Relaxed structures from a DFT study of Ar on Co's site at the basal ⟨a⟩ edge dislocation in Co (P63/mmc)

They can include metastable forms and reference structures, such as a clean host or a free molecule. Learned potentials proposed many of the starting structures, and made any amorphous part.

The defect in the dipole's cell (ArCo743, net moment 1232.5 μB), relaxed in RPBE with the first 500 atoms held:
744
Lattice="39.1538 0 0 0.0682 24.4975 2.1788 0 0 8.7151" pbc="T T T"
Co 9.427 5.296 0.511
Co 12.111 5.293 0.528
Co 4.012 5.225 0.642
Co 6.728 5.303 0.561
Co 14.832 5.261 0.603
Co 38.115 0.956 0.746
Co 1.569 1.085 0.725
Co 17.309 1.12 0.718
Co 4.181 1.202 0.7
Co 14.694 1.227 0.691
Co 6.795 1.272 0.68
Co 9.428 1.291 0.673
Co 12.07 1.279 0.676
Co 30.311 4.782 0.713
Co 32.853 4.818 0.712
Co 22.678 4.904 0.705
Co 35.397 4.888 0.71
Co 20.113 5.01 0.694
Co 37.952 4.985 0.704
Co 1.378 5.101 0.686
Co 17.511 5.135 0.667
Co 35.516 0.841 0.763
Co 5.88 9.446 0.857
Co 10.704 9.447 0.927
Co 8.297 9.457 0.914
Co 13.114 9.45 0.887
Co 8.098 3.301 1.234
Co 10.758 3.294 1.22
Co 2.815 3.167 1.345
Co 16.056 3.208 1.316
Co 5.452 3.277 1.287
Co 13.414 3.287 1.257
Co 34.178 2.823 1.438
Co 36.756 2.914 1.421
Co 0.197 3.033 1.391
Co 18.688 3.068 1.37
Co 26.546 6.84 1.409
Co 29.05 6.818 1.407
Co 31.555 6.834 1.409
Co 24.046 6.899 1.417
Co 34.058 6.886 1.416
Co 21.556 6.989 1.432
Co 36.555 6.968 1.428
Co 39.034 7.077 1.449
Co 33.972 10.98 1.388
Co 36.426 11.074 1.426
Co 36.335 15.195 1.408
Co 19.091 7.109 1.463
Co 2.326 7.209 1.496
Co 16.668 7.256 1.538
Co 19.27 11.233 1.478
Co 38.873 11.199 1.466
Co 2.159 11.333 1.507
Co 16.831 11.371 1.524
Co 38.774 15.333 1.453
Co 2.073 15.455 1.482
Co 4.541 15.55 1.504
Co 16.923 15.485 1.489
Co 7.018 15.61 1.521
Co 9.498 15.634 1.53
Co 11.977 15.621 1.527
Co 14.454 15.571 1.511
Co 4.726 7.351 1.606
Co 4.603 11.448 1.552
Co 7.053 11.51 1.598
Co 9.497 11.519 1.625
Co 11.937 11.513 1.614
Co 14.385 11.471 1.573
Co 7.105 7.394 1.748
Co 14.284 7.38 1.679
Co 9.499 7.357 1.81
Co 11.901 7.366 1.789
Co 8.084 5.301 2.708
Co 10.768 5.293 2.689
Co 13.466 5.29 2.739
Co 2.685 5.163 2.847
Co 16.184 5.202 2.819
Co 5.364 5.279 2.782
Co 24.104 8.946 2.848
Co 26.58 8.887 2.831
Co 29.059 8.865 2.824
Co 31.539 8.88 2.83
Co 34.017 8.931 2.846
Co 36.408 13.135 2.837
Co 36.248 17.255 2.838
Co 36.815 0.895 2.934
Co 0.264 1.021 2.915
Co 2.875 1.147 2.892
Co 5.487 1.244 2.867
Co 16.001 1.18 2.883
Co 8.109 1.286 2.854
Co 10.75 1.288 2.852
Co 13.384 1.26 2.861
Co 29.041 4.779 2.891
Co 31.582 4.795 2.891
Co 34.124 4.849 2.89
Co 23.953 4.862 2.887
Co 36.673 4.933 2.886
Co 0.084 5.042 2.875
Co 21.398 4.954 2.88
Co 18.818 5.07 2.862
Co 21.639 9.041 2.872
Co 36.488 9.019 2.867
Co 38.945 9.135 2.894
Co 19.189 9.169 2.905
Co 2.234 9.27 2.934
Co 38.848 13.268 2.879
Co 2.138 13.397 2.919
Co 16.854 13.429 2.932
Co 38.682 17.392 2.898
Co 2 17.507 2.923
Co 4.494 17.596 2.936
Co 14.507 17.618 2.94
Co 6.996 17.656 2.944
Co 9.501 17.681 2.947
Co 12.005 17.668 2.946
Co 1.774 21.559 2.94
Co 4.356 21.657 2.92
Co 6.929 21.723 2.91
Co 12.077 21.736 2.91
Co 14.652 21.68 2.919
Co 9.502 21.751 2.907
Co 16.754 9.315 2.956
Co 4.665 9.403 2.997
Co 14.325 9.43 3.032
Co 4.591 13.5 2.958
Co 14.402 13.522 2.971
Co 7.047 13.562 2.987
Co 9.499 13.581 2.998
Co 11.949 13.57 2.994
Co 38.328 21.434 2.974
Co 9.501 9.449 3.107
Co 7.091 9.462 3.068
Co 11.908 9.45 3.091
Co 6.774 3.299 3.437
Co 9.428 3.297 3.399
Co 12.088 3.293 3.412
Co 1.503 3.099 3.549
Co 17.375 3.14 3.523
Co 4.133 3.23 3.496
Co 14.736 3.26 3.465
Co 32.892 2.789 3.622
Co 35.466 2.864 3.609
Co 19.995 3.001 3.57
Co 38.051 2.971 3.586
Co 27.798 6.824 3.586
Co 30.302 6.821 3.586
Co 22.799 6.94 3.602
Co 25.295 6.865 3.591
Co 32.807 6.855 3.591
Co 35.308 6.923 3.6
Co 20.319 7.046 3.622
Co 37.798 7.02 3.615
Co 1.109 7.141 3.646
Co 32.744 10.949 3.552
Co 35.2 11.022 3.585
Co 37.65 11.134 3.625
Co 20.49 11.164 3.634
Co 37.553 15.265 3.612
Co 0.845 15.397 3.647
Co 3.142 19.59 3.646
Co 15.861 19.616 3.647
Co 5.689 19.667 3.643
Co 8.231 19.712 3.642
Co 10.772 19.718 3.642
Co 13.314 19.685 3.644
Co 36.955 23.383 3.635
Co 0.411 23.512 3.613
Co 3.012 23.633 3.595
Co 5.606 23.722 3.579
Co 13.402 23.739 3.573
Co 15.998 23.662 3.589
Co 8.2 23.768 3.565
Co 10.802 23.773 3.561
Co 17.873 7.18 3.671
Co 3.531 7.281 3.721
Co 0.939 11.266 3.665
Co 18.051 11.304 3.68
Co 3.38 11.396 3.708
Co 15.61 11.429 3.727
Co 3.305 15.506 3.672
Co 15.69 15.533 3.68
Co 5.779 15.585 3.692
Co 8.258 15.627 3.706
Co 10.738 15.632 3.709
Co 13.216 15.601 3.699
Co 37.147 19.369 3.677
Co 0.583 19.487 3.654
Co 15.473 7.331 3.782
Co 5.828 11.487 3.755
Co 8.277 11.519 3.794
Co 10.717 11.517 3.803
Co 13.16 11.499 3.775
Co 5.916 7.396 3.861
Co 13.095 7.382 3.925
Co 8.299 7.373 3.97
Co 10.701 7.354 3.988
Co 6.728 5.302 4.919
Co 9.427 5.296 4.868
Co 12.111 5.294 4.886
Co 14.694 1.227 5.049
Co 6.795 1.272 5.037
Co 9.428 1.291 5.031
Co 12.07 1.279 5.034
Co 1.378 5.101 5.043
Co 17.511 5.135 5.024
Co 4.011 5.226 4.999
Co 14.831 5.261 4.96
Co 25.342 8.911 5.017
Co 27.82 8.871 5.004
Co 30.299 8.868 5.004
Co 32.779 8.901 5.016
Co 22.87 8.989 5.038
Co 35.254 8.971 5.035
Co 35.186 13.076 4.993
Co 37.628 13.2 5.037
Co 35.516 0.841 5.121
Co 38.115 0.956 5.104
Co 1.569 1.085 5.083
Co 17.309 1.12 5.075
Co 4.181 1.202 5.058
Co 30.311 4.782 5.07
Co 32.853 4.818 5.07
Co 22.678 4.904 5.063
Co 35.397 4.888 5.068
Co 20.113 5.01 5.052
Co 37.952 4.985 5.061
Co 20.412 9.102 5.065
Co 37.719 9.074 5.058
Co 1.014 9.201 5.09
Co 17.97 9.241 5.106
Co 3.45 9.34 5.14
Co 0.915 13.334 5.078
Co 18.077 13.368 5.088
Co 3.363 13.453 5.117
Co 15.628 13.481 5.131
Co 37.459 17.326 5.054
Co 0.76 17.452 5.092
Co 3.245 17.555 5.109
Co 5.744 17.63 5.119
Co 13.257 17.647 5.123
Co 15.755 17.58 5.113
Co 8.248 17.673 5.125
Co 10.753 17.679 5.126
Co 0.477 21.499 5.134
Co 3.067 21.612 5.108
Co 15.941 21.639 5.106
Co 5.642 21.695 5.093
Co 8.215 21.742 5.087
Co 10.789 21.749 5.087
Co 13.364 21.713 5.092
Co 5.88 9.446 5.214
Co 15.539 9.382 5.171
Co 13.114 9.45 5.245
Co 5.819 13.536 5.153
Co 8.274 13.576 5.174
Co 10.724 13.579 5.176
Co 13.175 13.552 5.164
Co 37.018 21.367 5.176
Co 10.704 9.447 5.285
Co 8.297 9.457 5.272
Co 5.452 3.278 5.645
Co 8.099 3.301 5.591
Co 10.759 3.294 5.577
Co 13.414 3.287 5.615
Co 0.197 3.033 5.748
Co 18.688 3.068 5.727
Co 2.815 3.167 5.703
Co 16.056 3.208 5.674
Co 33.972 10.98 5.746
Co 6.902 23.75 5.75
Co 9.5 23.775 5.739
Co 12.103 23.761 5.744
Co 34.178 2.823 5.795
Co 36.756 2.914 5.778
Co 26.546 6.84 5.767
Co 29.05 6.818 5.765
Co 31.555 6.834 5.767
Co 24.046 6.899 5.774
Co 34.058 6.886 5.774
Co 21.556 6.989 5.789
Co 36.555 6.968 5.786
Co 19.091 7.109 5.82
Co 39.034 7.077 5.806
Co 36.426 11.074 5.784
Co 19.27 11.233 5.835
Co 38.873 11.199 5.823
Co 36.335 15.195 5.766
Co 38.774 15.333 5.81
Co 2.073 15.455 5.839
Co 16.923 15.485 5.847
Co 38.447 19.429 5.842
Co 1.865 19.542 5.828
Co 4.416 19.633 5.823
Co 6.96 19.694 5.821
Co 9.501 19.72 5.82
Co 12.043 19.706 5.822
Co 14.587 19.655 5.824
Co 35.649 23.324 5.827
Co 38.261 23.447 5.803
Co 1.712 23.575 5.783
Co 4.309 23.683 5.766
Co 14.7 23.706 5.76
Co 2.326 7.209 5.854
Co 16.668 7.256 5.895
Co 2.159 11.333 5.865
Co 4.603 11.448 5.91
Co 16.831 11.371 5.882
Co 14.385 11.471 5.93
Co 4.541 15.55 5.861
Co 7.018 15.61 5.879
Co 9.498 15.634 5.888
Co 11.977 15.621 5.884
Co 14.454 15.571 5.869
Co 4.726 7.352 5.964
Co 14.284 7.38 6.036
Co 7.053 11.51 5.956
Co 9.497 11.519 5.982
Co 11.937 11.513 5.972
Co 7.105 7.393 6.106
Co 11.901 7.366 6.147
Co 9.498 7.357 6.167
Co 10.768 5.293 7.047
Co 5.364 5.28 7.14
Co 8.084 5.301 7.065
Co 13.467 5.29 7.097
Co 2.875 1.147 7.249
Co 5.487 1.244 7.225
Co 16.001 1.18 7.24
Co 8.109 1.286 7.211
Co 10.75 1.288 7.21
Co 13.385 1.26 7.218
Co 29.041 4.779 7.249
Co 31.582 4.795 7.249
Co 34.124 4.849 7.248
Co 23.953 4.862 7.244
Co 36.673 4.933 7.244
Co 0.084 5.042 7.233
Co 21.398 4.954 7.237
Co 18.818 5.07 7.22
Co 2.685 5.163 7.205
Co 16.184 5.202 7.176
Co 24.104 8.946 7.205
Co 26.58 8.887 7.188
Co 29.059 8.865 7.181
Co 31.539 8.88 7.188
Co 34.017 8.931 7.204
Co 21.639 9.041 7.229
Co 36.488 9.019 7.225
Co 36.408 13.135 7.194
Co 38.848 13.268 7.237
Co 36.248 17.255 7.195
Co 36.815 0.895 7.292
Co 0.264 1.021 7.273
Co 38.945 9.135 7.252
Co 19.189 9.169 7.262
Co 2.234 9.27 7.291
Co 16.754 9.314 7.314
Co 2.138 13.397 7.276
Co 16.854 13.429 7.289
Co 4.591 13.5 7.315
Co 14.402 13.522 7.328
Co 7.047 13.562 7.345
Co 38.682 17.392 7.256
Co 2 17.507 7.28
Co 4.494 17.596 7.293
Co 14.507 17.618 7.297
Co 6.996 17.656 7.302
Co 9.501 17.681 7.305
Co 12.005 17.668 7.304
Co 38.328 21.434 7.332
Co 1.774 21.558 7.298
Co 4.356 21.658 7.278
Co 6.929 21.723 7.268
Co 12.077 21.736 7.267
Co 14.652 21.68 7.276
Co 9.502 21.751 7.265
Co 4.665 9.403 7.354
Co 14.325 9.43 7.389
Co 7.091 9.461 7.426
Co 11.908 9.45 7.449
Co 9.499 13.581 7.356
Co 11.949 13.57 7.351
Co 9.501 9.449 7.464
Co 6.773 3.299 7.794
Co 9.428 3.296 7.756
Co 12.088 3.293 7.769
Co 14.736 3.26 7.823
Co 19.995 3.001 7.927
Co 38.051 2.971 7.944
Co 1.503 3.099 7.906
Co 17.375 3.14 7.881
Co 4.133 3.23 7.853
Co 27.798 6.824 7.944
Co 30.302 6.821 7.944
Co 25.295 6.865 7.948
Co 32.807 6.855 7.948
Co 32.744 10.949 7.909
Co 35.2 11.022 7.943
Co 5.605 23.722 7.937
Co 13.402 23.739 7.93
Co 15.998 23.662 7.947
Co 8.2 23.768 7.922
Co 10.802 23.773 7.919
Co 32.892 2.789 7.979
Co 35.466 2.864 7.967
Co 22.799 6.94 7.959
Co 35.308 6.923 7.958
Co 20.319 7.046 7.98
Co 37.798 7.02 7.973
Co 1.109 7.141 8.003
Co 17.873 7.18 8.028
Co 37.65 11.134 7.982
Co 20.49 11.164 7.992
Co 0.939 11.266 8.022
Co 18.051 11.304 8.037
Co 37.553 15.265 7.969
Co 0.845 15.397 8.005
Co 3.305 15.506 8.03
Co 15.69 15.532 8.037
Co 5.779 15.585 8.049
Co 37.147 19.368 8.035
Co 0.583 19.487 8.012
Co 3.142 19.59 8.003
Co 15.861 19.616 8.005
Co 5.689 19.667 8
Co 8.231 19.712 7.999
Co 10.772 19.718 8
Co 13.314 19.685 8.001
Co 36.955 23.383 7.993
Co 0.411 23.512 7.971
Co 3.012 23.633 7.953
Co 3.531 7.281 8.078
Co 15.473 7.33 8.139
Co 3.38 11.396 8.066
Co 15.61 11.429 8.085
Co 5.828 11.487 8.112
Co 13.16 11.5 8.132
Co 8.258 15.627 8.063
Co 10.738 15.632 8.067
Co 13.216 15.601 8.056
Co 5.916 7.397 8.218
Co 8.276 11.519 8.152
Co 10.717 11.517 8.16
Co 8.298 7.372 8.327
Co 10.701 7.354 8.346
Co 13.095 7.382 8.282
Co 35.186 13.076 9.35
Co 25.342 8.911 9.374
Co 27.82 8.871 9.362
Co 30.299 8.868 9.361
Co 32.779 8.901 9.373
Co 22.87 8.989 9.395
Co 35.254 8.971 9.392
Co 20.412 9.102 9.423
Co 37.719 9.074 9.416
Co 1.014 9.201 9.448
Co 37.628 13.2 9.395
Co 0.915 13.334 9.435
Co 18.077 13.368 9.446
Co 37.459 17.326 9.411
Co 0.76 17.452 9.449
Co 5.642 21.695 9.45
Co 8.215 21.742 9.444
Co 10.789 21.749 9.444
Co 13.364 21.713 9.449
Co 17.97 9.241 9.464
Co 3.45 9.34 9.498
Co 15.539 9.382 9.529
Co 3.363 13.453 9.475
Co 5.819 13.536 9.511
Co 15.628 13.481 9.489
Co 8.274 13.576 9.531
Co 10.724 13.579 9.534
Co 13.175 13.551 9.521
Co 3.245 17.555 9.466
Co 5.744 17.63 9.477
Co 13.257 17.647 9.48
Co 15.755 17.58 9.471
Co 8.248 17.673 9.482
Co 10.753 17.679 9.484
Co 37.018 21.367 9.533
Co 0.477 21.499 9.492
Co 3.066 21.612 9.465
Co 15.941 21.639 9.463
Co 1.712 23.575 10.14
Co 4.309 23.683 10.124
Co 6.902 23.75 10.108
Co 14.7 23.706 10.117
Co 9.5 23.776 10.097
Co 12.103 23.761 10.102
Co 38.447 19.429 10.2
Co 1.865 19.542 10.185
Co 4.416 19.632 10.18
Co 6.96 19.694 10.178
Co 9.501 19.72 10.178
Co 12.043 19.706 10.179
Co 14.587 19.655 10.181
Co 35.649 23.324 10.184
Co 38.261 23.447 10.16
Co 19.915 0.999 0.734
Co 25.228 4.824 0.707
Co 27.769 4.781 0.709
Co 27.728 0.708 0.782
Co 30.343 0.74 0.783
Co 25.128 0.756 0.767
Co 32.933 0.773 0.773
Co 22.52 0.878 0.75
Co 29.03 2.744 1.441
Co 23.885 2.834 1.425
Co 26.458 2.758 1.438
Co 31.608 2.772 1.444
Co 21.294 2.945 1.405
Co 26.613 10.926 1.369
Co 29.065 10.908 1.362
Co 31.518 10.924 1.368
Co 24.159 10.991 1.397
Co 21.709 11.099 1.437
Co 24.249 15.093 1.358
Co 33.909 15.074 1.359
Co 21.816 15.223 1.423
Co 19.378 15.363 1.46
Co 26.693 16.956 2.632
Co 31.462 17.081 2.633
Co 29.061 17.17 2.588
Co 29.076 12.953 2.743
Co 24.304 17.131 2.743
Co 33.843 17.129 2.747
Co 24.17 13.033 2.801
Co 26.629 12.96 2.764
Co 31.515 12.975 2.764
Co 33.964 13.028 2.797
Co 21.734 13.164 2.847
Co 23.826 0.823 2.941
Co 34.225 0.801 2.948
Co 21.221 0.932 2.923
Co 18.611 1.062 2.905
Co 26.499 4.798 2.886
Co 19.297 13.3 2.888
Co 21.9 17.283 2.852
Co 19.465 17.422 2.897
Co 16.994 17.53 2.923
Co 19.786 21.481 2.938
Co 17.216 21.594 2.925
Co 26.428 0.723 2.95
Co 29.037 0.734 2.969
Co 31.636 0.746 2.96
Co 33.114 21.218 3.048
Co 24.899 21.303 2.96
Co 27.954 21.287 3.05
Co 35.722 21.309 3.009
Co 22.364 21.36 2.968
Co 30.514 21.212 3.082
Co 27.841 10.911 3.544
Co 30.292 10.91 3.542
Co 25.453 14.999 3.502
Co 27.88 14.991 3.464
Co 30.275 15.028 3.462
Co 32.695 15.034 3.508
Co 27.742 2.747 3.62
Co 25.174 2.792 3.612
Co 30.32 2.757 3.622
Co 22.591 2.889 3.594
Co 22.932 11.039 3.596
Co 25.384 10.953 3.562
Co 35.121 15.133 3.564
Co 23.031 15.159 3.576
Co 20.596 15.296 3.623
Co 23.413 19.257 3.649
Co 18.384 19.519 3.646
Co 26.447 23.158 3.636
Co 23.787 23.307 3.639
Co 21.182 23.433 3.616
Co 18.587 23.555 3.602
Co 18.152 15.425 3.654
Co 34.548 19.251 3.721
Co 20.924 19.404 3.65
Co 29.149 23.225 3.676
Co 31.765 23.238 3.674
Co 34.359 23.285 3.659
Co 29.377 19.19 3.846
Co 31.892 19.182 3.793
Ar 26.377 19.378 3.813
Co 27.931 17.02 4.804
Co 30.298 17.095 4.785
Co 27.85 12.951 4.932
Co 30.294 12.958 4.927
Co 25.488 16.968 4.878
Co 32.67 17.08 4.866
Co 25.402 12.987 4.966
Co 32.741 12.992 4.958
Co 22.953 13.091 5.002
Co 20.517 13.232 5.046
Co 23.128 17.231 4.993
Co 35.045 17.187 4.979
Co 27.727 0.717 5.144
Co 30.339 0.73 5.142
Co 25.131 0.763 5.126
Co 32.932 0.767 5.131
Co 22.521 0.87 5.107
Co 19.916 0.996 5.092
Co 25.228 4.825 5.064
Co 27.77 4.782 5.067
Co 20.696 17.359 5.057
Co 18.235 17.48 5.09
Co 21.095 21.415 5.131
Co 18.504 21.538 5.11
Co 23.73 21.248 5.189
Co 31.79 21.193 5.249
Co 34.412 21.25 5.206
Co 29.136 21.177 5.288
Co 26.446 21.297 5.436
Co 29.085 15.003 5.641
Co 26.613 10.927 5.731
Co 29.068 10.906 5.723
Co 31.519 10.923 5.725
Co 26.673 15 5.674
Co 31.49 15.014 5.663
Co 24.235 15.069 5.727
Co 33.911 15.071 5.717
Co 29.031 2.745 5.799
Co 23.884 2.836 5.782
Co 26.458 2.767 5.797
Co 31.607 2.769 5.8
Co 21.295 2.943 5.761
Co 24.155 10.99 5.758
Co 21.708 11.098 5.794
Co 21.815 15.229 5.777
Co 19.377 15.365 5.818
Co 22.218 19.34 5.837
Co 19.66 19.462 5.825
Co 17.121 19.569 5.825
Co 25.104 23.244 5.818
Co 27.816 23.211 5.834
Co 30.447 23.214 5.849
Co 33.057 23.246 5.846
Co 22.497 23.358 5.799
Co 19.887 23.49 5.786
Co 17.29 23.614 5.774
Co 33.213 19.202 5.939
Co 35.856 19.308 5.874
Co 24.799 19.156 6.017
Co 30.564 19.174 6.022
Co 28.018 19.146 6.14
Co 26.695 17.14 6.945
Co 29.11 17.072 6.959
Co 31.489 17.078 6.994
Co 26.627 12.966 7.129
Co 29.07 12.957 7.108
Co 31.514 12.971 7.12
Co 24.307 17.087 7.136
Co 33.856 17.121 7.108
Co 26.499 4.799 7.245
Co 24.18 13.04 7.168
Co 33.964 13.027 7.155
Co 21.735 13.161 7.202
Co 19.298 13.301 7.245
Co 21.909 17.29 7.208
Co 26.428 0.733 7.309
Co 29.037 0.72 7.323
Co 31.64 0.748 7.313
Co 23.822 0.816 7.293
Co 34.228 0.803 7.303
Co 21.216 0.934 7.276
Co 18.609 1.063 7.261
Co 19.467 17.422 7.254
Co 16.995 17.531 7.281
Co 22.395 21.342 7.323
Co 19.793 21.478 7.295
Co 17.218 21.593 7.283
Co 25.045 21.196 7.449
Co 30.476 21.194 7.441
Co 33.106 21.211 7.405
Co 35.721 21.308 7.366
Co 27.807 21.183 7.514
Co 27.874 15.027 7.818
Co 30.285 15.011 7.83
Co 27.84 10.912 7.903
Co 30.292 10.912 7.902
Co 25.384 10.953 7.919
Co 25.465 15.046 7.869
Co 32.699 15.032 7.868
Co 23.023 15.14 7.937
Co 35.124 15.13 7.923
Co 27.744 2.745 7.978
Co 25.172 2.791 7.97
Co 30.32 2.754 7.978
Co 22.59 2.887 7.951
Co 22.932 11.042 7.954
Co 20.597 15.298 7.978
Co 18.152 15.426 8.012
Co 23.522 19.259 8.032
Co 20.938 19.402 8.003
Co 18.389 19.518 8.002
Co 26.452 23.197 8.001
Co 29.124 23.211 8.016
Co 31.753 23.223 8.026
Co 23.805 23.304 7.981
Co 34.355 23.282 8.015
Co 21.191 23.423 7.968
Co 18.589 23.553 7.959
Co 26.387 19.208 8.138
Co 34.542 19.25 8.078
Co 29.209 19.175 8.207
Co 31.87 19.185 8.158
Co 27.879 17.121 9.107
Co 30.281 17.097 9.141
Co 25.523 17.13 9.227
Co 32.66 17.087 9.224
Co 25.4 12.997 9.322
Co 27.855 12.965 9.289
Co 30.292 12.965 9.291
Co 32.739 12.992 9.316
Co 23.112 17.205 9.347
Co 35.042 17.186 9.339
Co 22.954 13.095 9.365
Co 20.517 13.231 9.402
Co 20.692 17.361 9.414
Co 18.234 17.479 9.447
Co 23.667 21.305 9.517
Co 21.08 21.419 9.484
Co 18.501 21.539 9.466
Co 29.195 21.216 9.623
Co 31.806 21.206 9.601
Co 34.415 21.252 9.562
Co 26.418 21.179 9.656
Co 26.671 15.014 10.004
Co 29.078 15.043 9.999
Co 31.489 15.019 10.022
Co 24.735 19.223 10.13
Co 19.884 23.493 10.143
Co 17.29 23.615 10.131
Co 27.958 19.231 10.246
Co 22.198 19.337 10.187
Co 35.856 19.307 10.23
Co 19.655 19.463 10.18
Co 17.12 19.569 10.182
Co 25.118 23.247 10.157
Co 27.788 23.198 10.174
Co 30.45 23.226 10.207
Co 33.058 23.252 10.203
Co 22.486 23.372 10.157
Co 30.559 19.193 10.349
Co 33.21 19.209 10.291
